Relaxed structures: In0.3125Ga0.6875As0.3125Sb0.6875/GaAs0.125Sb0.875 on InAs(001)

Each layer is strained to the substrate's lattice, and an alloy is one quasirandom cell.

A superlattice of the two layers (As10Ga41In7Sb38), relaxed in r2SCAN:
96
Lattice="8.6069 0 0 0 8.6069 0 0 0 36.4046" pbc="T T T"
Ga 4.262 4.192 0.535
Ga 0.05 4.305 0.625
Ga 4.348 0.073 0.744
In 8.541 8.599 0.852
Sb 6.432 4.359 2.036
Sb 2.182 4.26 2.171
As 6.32 8.538 2.253
Sb 2.261 0.043 2.402
Ga 6.376 6.48 3.636
In 6.437 2.12 3.715
Ga 2.197 6.373 3.747
Ga 2.173 2.243 3.879
Sb 8.57 6.36 5.157
Sb 4.315 6.355 5.299
Sb 0.039 2.258 5.406
Sb 4.27 2.275 5.445
In 0.041 8.524 6.888
Ga 4.399 4.363 7.022
Ga 8.525 4.401 6.952
In 4.253 8.575 6.968
As 6.474 4.437 8.394
Sb 2.146 4.349 8.483
Sb 6.48 8.496 8.587
Sb 2.113 8.59 8.719
In 6.531 2.309 9.956
Ga 6.453 6.313 10.042
Ga 2.065 2.228 10.097
Ga 2.16 6.396 10.153
As 8.587 6.318 11.4
As 0.048 2.282 11.51
As 4.327 6.399 11.471
Sb 4.256 2.172 11.584
In 8.538 8.562 12.847
Ga 0.017 4.346 12.884
Ga 4.374 8.446 12.936
Ga 4.296 4.429 12.971
Sb 6.482 4.401 14.427
As 6.383 8.471 14.38
Sb 2.133 4.357 14.473
Sb 2.219 8.561 14.473
In 6.431 2.015 15.897
Ga 2.176 2.157 15.938
Ga 2.125 6.462 16.048
Ga 6.469 6.565 15.956
Sb 0.088 2.103 17.529
Sb 4.306 6.488 17.511
Sb 4.216 2.124 17.569
Sb 8.593 6.51 17.573
Ga 4.311 4.32 19.003
Ga 8.602 4.281 19.013
Ga 4.188 8.595 19.115
Ga 0.123 0.031 19.164
Sb 6.436 0.029 20.547
Sb 2.168 4.305 20.528
Sb 6.441 4.272 20.543
As 2.18 0.006 20.593
Ga 2.243 2.077 22.026
Ga 2.166 6.539 21.971
Ga 6.455 6.458 22.012
Ga 6.349 2.143 22.118
Sb 0.011 2.14 23.506
As 4.281 2.138 23.515
Sb 0.013 6.467 23.507
Sb 4.302 6.464 23.518
Ga 0.001 0.003 25.03
Ga 4.304 0.097 24.962
Ga 4.293 4.202 24.951
Ga 0.009 4.3 25.019
Sb 2.164 0.015 26.52
Sb 6.446 0.017 26.522
Sb 2.165 4.286 26.521
Sb 6.444 4.285 26.533
Ga 2.165 6.453 28.031
Ga 6.469 2.133 28.082
Ga 2.149 2.15 28.055
Ga 6.445 6.472 28.061
Sb 0.023 2.143 29.603
Sb 4.292 2.13 29.576
Sb 0.022 6.464 29.602
Sb 4.286 6.475 29.581
Ga 4.297 4.3 31.048
Ga 4.216 0.002 31.145
Ga 0.01 4.289 31.129
Ga 0.102 0.017 31.174
As 2.18 0.027 32.588
Sb 6.442 0.004 32.603
Sb 2.196 4.288 32.621
Sb 6.414 4.282 32.604
Ga 2.181 6.578 33.987
Ga 2.26 2.042 34.099
Ga 6.434 6.449 34.095
Ga 6.337 2.135 34.156
Sb 0.003 2.166 35.531
Sb 0.037 6.437 35.514
As 4.297 2.078 35.602
Sb 4.272 6.497 35.594
